Relaxed structures from a DFT study of these cases:
- an O vacancy with added 2 H near the interface of amorphous HfO2 on monolayer WSe2
- an O vacancy near the interface of amorphous HfO2 on monolayer WSe2

They can include metastable forms and reference structures, such as a clean host or a free molecule. Learned potentials proposed many of the starting structures, and made any amorphous part.

A periodic cell (H10Hf50O103Se32W16, charge +2), relaxed in r2SCAN+rVV10:
211
Lattice="13.1978 0 0 0 11.4296 0 0 0 20.1295" pbc="T T T"
Se 6.969 3.497 1.54
Se 8.639 6.386 1.536
Se 2.007 0.63 1.62
Se 8.652 0.644 1.555
Se 11.943 0.646 1.592
Se 5.308 0.667 1.609
Se 0.372 3.498 1.58
Se 3.639 3.472 1.601
Se 10.313 3.494 1.555
Se 2.01 6.372 1.602
Se 5.282 6.366 1.56
Se 11.948 6.357 1.577
Se 0.378 9.22 1.595
Se 10.305 9.233 1.573
Se 3.638 9.264 1.617
Se 7 9.251 1.568
W 5.325 2.581 3.249
W 8.646 2.556 3.204
W 3.651 5.396 3.236
W 6.981 5.418 3.185
W 10.286 5.407 3.211
W 5.321 8.296 3.21
W 8.643 8.285 3.22
W 7.002 11.149 3.237
W 10.287 11.131 3.249
W 1.998 2.537 3.272
W 11.926 2.55 3.255
W 0.361 5.4 3.255
W 2.022 8.277 3.273
W 11.929 8.257 3.251
W 0.368 11.114 3.285
W 3.666 11.137 3.295
Se 5.329 6.373 4.833
Se 5.367 0.687 4.937
Se 8.642 0.672 4.903
Se 11.914 0.654 4.935
Se 0.352 3.512 4.933
Se 3.642 3.505 4.904
Se 7.021 3.529 4.854
Se 10.264 3.518 4.893
Se 2.004 6.356 4.904
Se 8.624 6.362 4.854
Se 11.906 6.352 4.918
Se 0.365 9.204 4.944
Se 3.694 9.212 4.932
Se 6.983 9.227 4.883
Se 10.277 9.219 4.914
Se 2.011 0.642 4.959
H 2.932 5.808 7.014
H 5.937 6.589 7.016
O 5.34 3.484 7.201
H 8.462 7.102 7.273
H 0.362 0.376 7.491
O 3.552 6.104 7.698
O 0.115 10.897 7.725
O 0.966 2.129 7.758
Hf 5.801 1.727 7.904
O 10.972 2.446 7.92
O 6.207 6.258 7.89
O 8.39 7.742 7.997
O 3.97 0.969 8.195
O 2.815 9.428 8.179
H 7.892 1.32 8.275
H 8.591 4.022 8.472
O 13.083 5.048 8.526
O 1.05 7.688 8.534
Hf 12.714 3.173 8.608
Hf 4.972 4.728 8.721
O 11.94 8.652 8.914
O 6.051 11.24 8.895
O 10.685 6.39 9.034
Hf 2.383 1.909 9.097
Hf 3.012 7.559 9.075
Hf 0.676 9.683 9.096
O 3.18 3.824 9.198
O 5.074 8.63 9.242
Hf 10.011 8.264 9.293
Hf 4.092 10.499 9.262
O 8.783 3.806 9.393
Hf 12.757 6.733 9.541
Hf 6.802 7.488 9.464
Hf 10.117 1.934 9.564
O 5.84 2.839 9.562
O 8.113 9.209 9.845
O 9.875 11.236 9.807
O 2.11 11.413 9.788
Hf 7.773 11.218 9.895
O 4.262 6.254 10.124
O 0.82 2.909 10.24
O 6.518 5.363 10.2
O 11.863 1.26 10.354
O 11.244 3.57 10.405
Hf 9.971 5.246 10.641
O 1.739 6.237 10.584
O 2.281 9.034 10.612
O 8.792 7.022 10.719
O 8.342 1.58 10.811
O 13.106 10.52 10.945
Hf 7.174 3.359 10.991
Hf 2.305 4.334 11.038
O 3.185 2.095 11.121
O 13.142 7.971 11.202
O 10.497 8.953 11.215
O 4.286 10.763 11.336
O 11.577 6.053 11.421
Hf 11.23 11.001 11.455
O 6.394 7.853 11.551
O 7.078 10.536 11.671
Hf 1.754 10.981 11.832
Hf 12.666 2.602 11.875
Hf 5.235 6.082 11.9
O 8.785 4.283 11.98
Hf 1.75 7.72 12.127
Hf 8.454 8.725 12.076
O 6.316 1.867 12.229
O 3.737 4.747 12.338
Hf 4.401 1.279 12.427
O 0.851 4.217 12.408
O 3.841 7.812 12.453
O 6.254 4.39 12.553
Hf 5.265 9.361 12.62
O 0.784 1.213 12.67
Hf 11.72 7.654 12.695
O 11.258 1.199 12.774
O 9.353 10.653 12.889
Hf 7.64 0.48 13.197
O 1.393 9.482 13.16
O 2.98 0.154 13.371
O 11.777 3.686 13.369
O 9.744 8.028 13.496
O 0.453 7.088 13.611
O 11.898 9.573 13.597
O 5.609 11.293 13.634
O 8.566 2.223 13.715
O 7.134 8.927 13.685
Hf 7.854 4.205 13.899
O 3.706 2.494 13.954
O 7.985 6.203 14.058
O 5.239 6.31 14.053
Hf 0.033 5.04 14.175
O 11.447 6.18 14.158
Hf 10.527 2.387 14.283
Hf 4.322 4.358 14.424
Hf 1.903 1.528 14.49
O 2.697 5.573 14.592
O 4.785 8.991 14.633
O 0.69 3.105 14.848
Hf 10.221 10.037 14.823
Hf 0.362 9.419 15.039
O 6.287 3.862 15.076
O 9.588 4.225 15.107
Hf 6.639 7.525 15.097
O 7.707 11.312 15.129
Hf 9.746 6.466 15.166
O 10.191 0.652 15.321
Hf 3.484 7.269 15.286
O 1.251 11.227 15.447
Hf 5.611 10.711 15.591
O 2.032 8.569 15.793
O 10.191 8.323 15.929
O 11.951 10.325 15.976
O 11.504 2.581 16.117
O 13.153 5.174 16.179
O 7.959 6.818 16.425
O 5.195 7.073 16.409
O 2.315 2.062 16.477
O 4.253 3.963 16.506
O 6.672 9.321 16.598
O 6.083 1.102 16.655
O 4.012 11.048 16.83
O 8.153 2.822 16.874
Hf 0.248 3.197 16.92
O 12.853 8.01 16.884
Hf 8.325 0.746 16.969
Hf 6.223 3.381 17.081
O 10.207 5.79 17.079
O 2.945 6.572 17.096
O 9.642 10.559 17.129
Hf 11.415 0.55 17.153
Hf 10.101 3.693 17.292
Hf 1.963 0.134 17.432
O 0.1 1.171 17.601
Hf 10.831 8.857 17.805
Hf 12.378 6.092 17.948
Hf 1.672 7.996 17.86
O 9.98 1.643 18.019
O 6.465 5.125 18.039
Hf 3.236 3.111 18.083
O 11.908 4.063 18.191
Hf 4.744 6.469 18.247
Hf 8.18 6.411 18.328
O 1.39 9.942 18.332
Hf 5.098 0.492 18.447
O 1.439 3.761 18.368
O 7.337 0.024 18.561
O 8.872 8.35 18.582
Hf 7.085 9.404 18.569
O 5.248 2.572 18.66
O 11.762 10.506 18.688
O 3.131 1.126 18.796
O 9.011 4.552 18.937
O 0.805 6.6 18.911
O 6.469 7.472 18.914
O 3.606 8.077 18.93
H 12.704 10.389 18.921
O 11.234 7.347 18.956
O 3.646 4.954 19.142
H 4.103 8.909 19.164
O 5.265 10.075 19.164
H 2.725 5.268 19.256
H 8.498 3.978 19.523

A periodic cell (H10Hf50O103Se32W16, charge +1, net moment 1 μB), relaxed in r2SCAN+rVV10:
211
Lattice="13.1978 0 0 0 11.4296 0 0 0 20.1295" pbc="T T T"
Se 8.633 0.661 1.521
Se 0.349 3.514 1.547
Se 6.951 3.512 1.506
Se 10.291 3.508 1.527
Se 5.262 6.381 1.527
Se 8.621 6.4 1.506
Se 11.929 6.366 1.548
Se 10.288 9.241 1.535
Se 6.982 9.265 1.537
Se 1.985 0.644 1.579
Se 5.29 0.684 1.57
Se 11.928 0.664 1.553
Se 3.618 3.487 1.566
Se 1.99 6.385 1.571
Se 0.359 9.231 1.561
Se 3.619 9.275 1.582
W 1.975 2.549 3.232
W 5.305 2.594 3.214
W 8.623 2.572 3.176
W 11.905 2.563 3.223
W 0.344 5.414 3.225
W 3.631 5.412 3.203
W 6.96 5.432 3.15
W 10.266 5.419 3.184
W 2.002 8.289 3.24
W 5.301 8.309 3.178
W 8.625 8.299 3.187
W 11.91 8.27 3.218
W 0.35 11.128 3.248
W 10.276 11.14 3.203
W 6.978 11.164 3.203
W 3.645 11.152 3.251
Se 6.993 3.547 4.825
Se 5.309 6.385 4.802
Se 8.602 6.377 4.824
Se 1.993 0.656 4.921
Se 5.337 0.7 4.898
Se 8.632 0.675 4.853
Se 11.896 0.663 4.899
Se 0.333 3.522 4.9
Se 3.617 3.517 4.865
Se 10.245 3.529 4.867
Se 1.988 6.369 4.877
Se 11.887 6.366 4.888
Se 0.346 9.219 4.91
Se 3.674 9.23 4.897
Se 6.963 9.242 4.85
Se 10.259 9.235 4.878
H 5.883 6.688 7.012
H 7.629 1.546 7.055
H 2.888 5.836 7.07
O 5.245 3.572 7.171
H 8.494 7.097 7.294
H 0.393 0.409 7.493
O 3.542 6.166 7.701
O 0.157 10.921 7.708
O 0.991 2.162 7.752
H 7.955 1.498 7.9
Hf 5.766 1.833 7.86
O 11.021 2.473 7.913
O 6.183 6.341 7.868
O 8.416 7.77 7.986
O 3.969 0.993 8.164
O 2.859 9.473 8.191
O 13.128 5.096 8.499
Hf 12.743 3.221 8.607
O 1.078 7.73 8.55
Hf 4.994 4.793 8.723
O 6.147 11.355 8.843
O 11.967 8.695 8.911
O 10.713 6.435 9.002
Hf 2.405 1.947 9.092
Hf 3.034 7.613 9.093
Hf 0.692 9.716 9.101
O 3.199 3.869 9.195
Hf 4.15 10.557 9.239
Hf 10.038 8.292 9.288
O 5.121 8.695 9.258
O 5.896 2.946 9.533
Hf 12.76 6.755 9.544
Hf 6.842 7.509 9.46
Hf 10.107 2.058 9.557
O 8.842 3.76 9.553
O 2.143 0.022 9.791
O 8.143 9.226 9.849
O 9.889 11.281 9.779
Hf 7.809 11.22 9.932
O 4.277 6.292 10.133
O 0.855 2.94 10.237
O 6.561 5.455 10.179
O 11.862 1.314 10.37
O 11.34 3.637 10.38
Hf 9.933 5.223 10.562
O 1.763 6.271 10.599
O 2.292 9.076 10.626
O 8.813 7.05 10.701
O 8.351 1.545 10.871
Hf 7.289 3.409 10.937
O 13.116 10.566 10.936
Hf 2.337 4.368 11.036
O 3.219 2.145 11.111
O 13.165 8.014 11.196
O 10.514 8.989 11.208
O 4.337 10.812 11.309
O 11.583 6.094 11.373
Hf 11.23 11.06 11.419
O 6.419 7.886 11.558
O 7.087 10.539 11.678
Hf 1.766 11.007 11.825
Hf 12.686 2.639 11.864
Hf 5.276 6.111 11.895
O 8.852 4.378 12.067
Hf 1.763 7.752 12.13
Hf 8.474 8.737 12.072
O 6.335 1.918 12.227
O 3.777 4.767 12.337
Hf 4.43 1.322 12.412
O 0.879 4.248 12.406
O 6.323 4.45 12.511
O 3.856 7.851 12.459
Hf 5.286 9.396 12.606
O 0.807 1.247 12.663
Hf 11.726 7.657 12.659
O 11.28 1.228 12.783
O 9.37 10.687 12.873
Hf 7.65 0.533 13.168
O 1.4 9.515 13.162
O 3.004 0.181 13.352
O 11.8 3.716 13.367
O 9.761 8.05 13.488
O 0.461 7.112 13.601
O 11.914 9.579 13.607
O 5.627 11.328 13.62
O 8.583 2.262 13.725
O 7.156 8.958 13.689
Hf 7.866 4.244 13.892
O 3.717 2.522 13.952
O 7.993 6.245 14.078
O 5.255 6.339 14.053
Hf 0.052 5.069 14.161
O 11.461 6.204 14.151
Hf 10.544 2.419 14.273
Hf 4.317 4.391 14.418
Hf 1.918 1.549 14.473
O 2.7 5.618 14.574
O 4.805 9.03 14.625
O 0.714 3.134 14.842
Hf 10.247 10.067 14.791
Hf 0.362 9.438 15.033
O 6.273 3.885 15.057
O 9.606 4.262 15.122
Hf 6.657 7.561 15.093
O 7.713 11.363 15.114
Hf 9.764 6.501 15.156
O 10.198 0.681 15.319
Hf 3.505 7.311 15.263
O 1.258 11.256 15.437
Hf 5.631 10.749 15.571
O 2.054 8.606 15.777
O 10.188 8.367 15.919
O 11.957 10.358 15.978
O 11.52 2.609 16.109
O 13.173 5.202 16.169
O 7.972 6.854 16.431
O 5.206 7.119 16.402
O 2.324 2.091 16.472
O 4.248 4.003 16.505
O 6.088 1.146 16.641
O 6.693 9.361 16.585
O 12.874 8.042 16.846
O 4.025 11.083 16.813
O 8.155 2.862 16.865
Hf 0.261 3.225 16.908
Hf 8.333 0.785 16.95
Hf 11.42 0.586 17.148
Hf 6.222 3.41 17.059
O 10.232 5.838 17.076
O 2.958 6.602 17.074
O 9.643 10.604 17.153
Hf 10.11 3.734 17.27
Hf 1.971 0.162 17.416
O 0.109 1.2 17.595
Hf 1.686 8.025 17.835
Hf 10.829 8.901 17.792
Hf 12.385 6.128 17.922
O 9.987 1.69 18.007
O 6.466 5.154 18.029
Hf 3.24 3.138 18.078
O 11.918 4.102 18.176
Hf 4.749 6.497 18.229
Hf 8.179 6.444 18.325
O 1.4 9.969 18.318
Hf 5.104 0.523 18.43
O 1.442 3.781 18.368
O 7.335 0.063 18.545
O 5.252 2.604 18.647
O 8.882 8.38 18.584
Hf 7.099 9.442 18.553
O 11.777 10.538 18.681
O 3.139 1.15 18.787
O 9.017 4.585 18.918
O 0.818 6.629 18.885
O 11.268 7.402 18.943
O 6.473 7.508 18.901
O 3.615 8.108 18.911
H 12.722 10.413 18.898
O 3.641 4.99 19.128
H 4.117 8.94 19.138
O 5.272 10.101 19.144
H 2.719 5.303 19.229
H 8.499 4 19.488

A periodic cell (H10Hf50O103Se32W16, charge +1, net moment 1 μB), relaxed in r2SCAN+rVV10:
211
Lattice="13.1978 0 0 0 11.4296 0 0 0 20.1295" pbc="T T T"
Se 8.639 0.672 1.531
Se 6.954 3.524 1.514
Se 10.301 3.52 1.534
Se 5.269 6.39 1.535
Se 8.627 6.41 1.515
Se 6.988 9.275 1.545
Se 1.991 0.654 1.595
Se 5.295 0.691 1.583
Se 11.93 0.672 1.57
Se 0.356 3.523 1.559
Se 3.624 3.494 1.577
Se 1.994 6.396 1.578
Se 11.934 6.381 1.556
Se 0.363 9.244 1.573
Se 3.623 9.287 1.591
Se 10.292 9.258 1.551
W 1.982 2.56 3.247
W 5.312 2.604 3.223
W 8.63 2.586 3.18
W 11.911 2.575 3.235
W 0.349 5.425 3.234
W 3.635 5.421 3.211
W 6.965 5.441 3.161
W 10.272 5.431 3.192
W 2.007 8.3 3.249
W 5.305 8.319 3.184
W 8.63 8.309 3.197
W 11.915 8.282 3.229
W 6.987 11.174 3.213
W 10.274 11.156 3.224
W 0.355 11.138 3.263
W 3.652 11.162 3.267
Se 7.003 3.555 4.833
Se 5.312 6.396 4.809
Se 8.608 6.386 4.832
Se 1.998 0.666 4.935
Se 5.35 0.711 4.91
Se 8.627 0.707 4.872
Se 11.901 0.677 4.915
Se 0.339 3.535 4.912
Se 3.628 3.528 4.878
Se 10.249 3.542 4.875
Se 1.993 6.379 4.885
Se 11.893 6.377 4.898
Se 0.352 9.228 4.922
Se 3.679 9.237 4.907
Se 6.967 9.249 4.858
Se 10.263 9.244 4.891
H 5.848 6.712 7.02
H 2.867 5.804 7.086
O 5.302 3.534 7.174
H 8.499 7.092 7.278
H 0.382 0.392 7.504
H 8.47 11.032 7.537
H 8.345 10.284 7.622
O 3.539 6.141 7.694
O 0.153 10.9 7.708
O 0.98 2.135 7.754
Hf 5.766 1.801 7.919
O 11.025 2.46 7.911
O 6.16 6.349 7.864
O 8.424 7.754 7.982
O 3.967 0.98 8.17
O 2.863 9.437 8.18
O 13.137 5.083 8.486
O 1.079 7.713 8.544
Hf 12.743 3.21 8.608
Hf 4.989 4.776 8.704
O 11.972 8.673 8.913
O 6.084 11.313 8.883
O 10.723 6.408 9.009
Hf 2.394 1.926 9.095
Hf 3.026 7.582 9.102
Hf 0.69 9.698 9.103
O 3.2 3.835 9.172
Hf 10.051 8.262 9.295
O 5.099 8.639 9.294
Hf 4.127 10.523 9.256
Hf 6.858 7.485 9.464
Hf 10.113 2.044 9.553
O 5.856 2.909 9.559
O 8.849 3.752 9.556
Hf 12.773 6.732 9.552
O 9.918 11.274 9.8
O 2.139 11.425 9.781
O 8.153 9.19 9.864
Hf 7.827 11.194 9.858
O 6.543 5.444 10.148
O 0.867 2.945 10.235
O 4.202 6.189 10.159
O 11.88 1.314 10.365
O 11.35 3.629 10.375
Hf 9.945 5.205 10.575
O 1.715 6.262 10.596
O 2.298 9.056 10.616
O 8.816 7.02 10.703
O 8.332 1.518 10.842
Hf 7.299 3.387 10.925
O 13.129 10.559 10.934
Hf 2.358 4.376 11.016
O 3.216 2.109 11.108
O 13.161 8.016 11.2
O 10.519 8.97 11.209
O 4.305 10.788 11.326
O 11.595 6.081 11.38
Hf 11.242 11.052 11.419
O 6.419 7.852 11.558
O 7.094 10.528 11.642
Hf 1.782 11.002 11.826
Hf 12.702 2.636 11.862
Hf 5.264 6.086 11.892
O 8.863 4.343 12.068
Hf 1.753 7.749 12.134
Hf 8.475 8.735 12.064
O 6.338 1.917 12.235
Hf 4.432 1.315 12.421
O 0.9 4.245 12.4
O 3.778 4.726 12.355
O 3.853 7.827 12.445
O 6.345 4.449 12.485
Hf 5.288 9.376 12.587
O 0.814 1.238 12.664
Hf 11.723 7.65 12.662
O 11.284 1.225 12.774
O 9.376 10.671 12.869
Hf 7.651 0.514 13.137
O 1.408 9.512 13.16
O 3.008 0.173 13.366
O 11.817 3.708 13.367
O 9.758 8.035 13.487
O 0.459 7.123 13.615
O 11.913 9.573 13.608
O 5.633 11.308 13.599
O 8.588 2.24 13.719
O 7.156 8.947 13.678
Hf 7.86 4.218 13.887
O 3.719 2.505 13.965
O 5.244 6.315 14.049
O 7.989 6.221 14.073
Hf 0.069 5.064 14.159
O 11.466 6.192 14.152
Hf 10.548 2.412 14.263
Hf 4.292 4.381 14.431
Hf 1.918 1.535 14.479
O 2.677 5.619 14.571
O 4.805 9.014 14.608
O 0.725 3.131 14.844
Hf 10.24 10.056 14.791
O 6.256 3.867 15.043
Hf 0.357 9.421 15.033
O 9.608 4.249 15.114
Hf 9.762 6.486 15.146
Hf 6.654 7.544 15.076
O 7.716 11.348 15.094
O 10.206 0.673 15.312
Hf 3.5 7.307 15.259
O 1.252 11.244 15.441
Hf 5.633 10.738 15.553
O 2.058 8.606 15.781
O 10.194 8.351 15.914
O 11.954 10.341 15.983
O 11.525 2.6 16.105
O 13.176 5.193 16.168
O 7.97 6.855 16.42
O 5.205 7.114 16.393
O 2.325 2.079 16.479
O 4.24 4 16.514
O 6.088 1.134 16.623
O 6.69 9.353 16.573
O 12.882 8.031 16.842
O 4.027 11.07 16.803
Hf 8.331 0.776 16.928
O 8.152 2.854 16.851
Hf 0.262 3.217 16.908
Hf 6.219 3.398 17.048
Hf 11.42 0.578 17.14
O 10.22 5.828 17.074
O 2.959 6.594 17.071
O 9.638 10.591 17.135
Hf 10.109 3.722 17.263
Hf 1.97 0.148 17.416
O 0.108 1.189 17.595
Hf 1.688 8.016 17.837
Hf 10.829 8.894 17.784
Hf 12.386 6.12 17.917
O 9.982 1.68 17.995
O 6.469 5.144 18.014
Hf 3.239 3.124 18.085
O 11.916 4.095 18.172
Hf 4.753 6.485 18.22
Hf 8.184 6.434 18.31
O 1.403 9.958 18.326
Hf 5.107 0.507 18.414
O 1.441 3.768 18.375
O 7.336 0.053 18.526
Hf 7.101 9.431 18.537
O 5.256 2.588 18.639
O 8.884 8.371 18.579
O 11.764 10.535 18.683
O 3.143 1.133 18.788
O 9.015 4.573 18.914
O 0.817 6.619 18.884
O 11.268 7.395 18.936
O 6.477 7.497 18.892
O 3.619 8.092 18.915
H 12.706 10.414 18.912
O 3.647 4.981 19.13
H 4.121 8.924 19.142
O 5.279 10.092 19.143
H 2.726 5.295 19.234
H 8.491 3.99 19.48

A periodic cell (H10Hf50O103Se32W16, charge +1, net moment 1 μB), relaxed in r2SCAN+rVV10:
211
Lattice="13.1978 0 0 0 11.4296 0 0 0 20.1295" pbc="T T T"
Se 6.932 3.509 1.542
Se 8.597 6.41 1.536
Se 1.961 0.646 1.605
Se 5.279 0.688 1.596
Se 8.603 0.668 1.557
Se 11.892 0.664 1.592
Se 0.323 3.516 1.578
Se 3.6 3.486 1.596
Se 10.263 3.51 1.564
Se 1.966 6.385 1.592
Se 5.248 6.389 1.556
Se 11.901 6.373 1.578
Se 0.331 9.236 1.589
Se 3.594 9.281 1.603
Se 6.963 9.279 1.575
Se 10.261 9.255 1.576
W 8.599 2.567 3.22
W 3.61 5.418 3.226
W 6.944 5.433 3.179
W 10.239 5.427 3.215
W 5.271 8.321 3.205
W 8.605 8.306 3.226
W 10.235 11.152 3.25
W 1.951 2.55 3.26
W 5.286 2.588 3.252
W 11.88 2.565 3.256
W 0.32 5.419 3.253
W 1.977 8.291 3.261
W 11.886 8.275 3.25
W 0.324 11.131 3.276
W 3.631 11.159 3.268
W 6.96 11.187 3.25
Se 5.289 6.393 4.823
Se 1.977 0.655 4.944
Se 8.588 0.697 4.932
Se 11.873 0.668 4.935
Se 0.311 3.526 4.929
Se 3.591 3.525 4.889
Se 6.974 3.539 4.871
Se 10.225 3.537 4.9
Se 1.967 6.375 4.902
Se 8.578 6.38 4.858
Se 11.864 6.37 4.917
Se 0.326 9.221 4.935
Se 3.645 9.239 4.92
Se 10.237 9.24 4.92
Se 6.935 9.251 4.888
Se 5.333 0.717 4.973
H 2.967 5.803 6.988
H 5.899 6.622 7.009
O 5.252 3.491 7.169
H 8.489 7.108 7.247
H 0.409 0.367 7.499
O 1.061 2.127 7.75
O 3.559 6.094 7.699
O 0.134 10.898 7.743
Hf 5.86 1.8 7.809
O 11.075 2.46 7.892
O 6.198 6.284 7.872
H 6.417 10.307 7.864
O 8.412 7.763 7.96
O 2.803 9.397 8.167
O 4.12 0.918 8.342
H 7.866 1.332 8.436
O 13.159 5.077 8.49
O 1.06 7.686 8.539
Hf 12.803 3.198 8.576
O 6.186 10.935 8.569
Hf 5.023 4.73 8.727
O 11.965 8.67 8.901
O 10.715 6.412 8.997
Hf 2.455 1.903 9.108
Hf 2.998 7.498 9.09
Hf 0.674 9.671 9.113
O 3.235 3.8 9.189
Hf 10.042 8.276 9.265
O 5.05 8.549 9.265
Hf 4.045 10.419 9.27
Hf 10.13 2.073 9.515
O 5.968 2.909 9.517
Hf 12.757 6.721 9.546
Hf 6.875 7.461 9.456
O 8.865 3.748 9.559
O 9.892 11.261 9.74
O 8.149 9.227 9.819
O 2.129 11.407 9.787
Hf 7.891 11.251 9.885
O 0.886 2.917 10.225
O 6.55 5.458 10.176
O 4.165 6.098 10.175
O 11.843 1.303 10.377
O 11.366 3.633 10.353
Hf 9.954 5.211 10.569
O 1.714 6.266 10.59
O 2.333 9.063 10.596
O 8.81 7.039 10.671
O 8.427 1.513 10.946
Hf 7.326 3.368 10.95
Hf 2.384 4.379 11.013
O 13.111 10.567 10.951
O 3.211 2.101 11.132
O 13.172 8.032 11.175
O 10.512 8.989 11.185
O 4.37 10.786 11.304
O 11.6 6.091 11.371
Hf 11.233 11.06 11.438
O 6.418 7.864 11.539
O 7.111 10.552 11.627
Hf 1.751 11.028 11.833
Hf 12.705 2.646 11.852
Hf 5.27 6.078 11.896
Hf 8.482 8.737 12.048
O 8.877 4.375 12.072
Hf 1.764 7.765 12.123
O 6.341 1.896 12.197
Hf 4.439 1.301 12.426
O 0.907 4.247 12.379
O 3.787 4.713 12.374
O 3.861 7.826 12.438
O 6.351 4.433 12.49
Hf 5.302 9.374 12.596
O 0.815 1.25 12.671
Hf 11.733 7.665 12.654
O 11.305 1.226 12.795
O 9.387 10.68 12.864
Hf 7.671 0.527 13.136
O 1.403 9.519 13.149
O 3.01 0.165 13.356
O 11.827 3.721 13.354
O 9.764 8.025 13.455
O 0.474 7.119 13.587
O 11.911 9.581 13.601
O 5.65 11.31 13.604
O 8.583 2.261 13.726
O 7.166 8.946 13.664
Hf 7.868 4.24 13.898
O 3.745 2.493 13.978
O 5.254 6.318 14.047
Hf 0.085 5.072 14.149
O 7.994 6.238 14.077
O 11.483 6.209 14.145
Hf 10.555 2.432 14.264
Hf 4.302 4.38 14.443
Hf 1.935 1.543 14.486
O 2.684 5.618 14.576
O 4.818 9.016 14.613
O 0.742 3.139 14.834
Hf 10.238 10.088 14.801
Hf 0.36 9.435 15.037
O 6.267 3.885 15.052
O 9.621 4.267 15.106
Hf 9.777 6.501 15.14
Hf 6.664 7.555 15.089
O 7.739 11.342 15.093
O 10.201 0.702 15.317
Hf 3.508 7.306 15.263
O 1.268 11.252 15.441
Hf 5.647 10.746 15.563
O 2.063 8.607 15.767
O 10.195 8.371 15.9
O 11.962 10.375 15.963
O 11.537 2.617 16.097
O 13.19 5.204 16.157
O 7.984 6.856 16.426
O 5.215 7.105 16.394
O 2.334 2.092 16.48
O 4.25 4.004 16.522
O 6.106 1.142 16.622
O 6.697 9.355 16.581
O 8.165 2.871 16.845
O 12.884 8.056 16.824
O 4.039 11.085 16.805
Hf 8.343 0.792 16.925
Hf 0.278 3.23 16.902
Hf 11.431 0.595 17.145
Hf 6.232 3.414 17.059
O 10.251 5.84 17.057
O 2.968 6.603 17.073
O 9.654 10.604 17.121
Hf 10.123 3.739 17.263
Hf 1.982 0.163 17.422
O 0.119 1.204 17.593
Hf 1.697 8.03 17.831
Hf 10.832 8.902 17.781
Hf 12.394 6.129 17.908
O 9.993 1.696 17.993
O 6.477 5.157 18.024
Hf 3.249 3.137 18.098
O 11.931 4.106 18.166
Hf 4.758 6.498 18.231
Hf 8.185 6.449 18.324
O 1.409 9.97 18.318
Hf 5.121 0.522 18.424
O 1.451 3.787 18.368
O 7.351 0.061 18.521
O 5.27 2.599 18.641
O 8.891 8.386 18.573
Hf 7.105 9.445 18.556
O 11.769 10.543 18.673
O 3.154 1.146 18.79
O 9.035 4.595 18.909
O 0.821 6.638 18.873
O 11.277 7.405 18.926
O 6.482 7.509 18.897
O 3.625 8.111 18.903
H 12.704 10.423 18.926
O 3.661 4.989 19.138
H 4.119 8.941 19.149
O 5.283 10.106 19.143
H 2.743 5.304 19.266
H 8.546 4.015 19.509
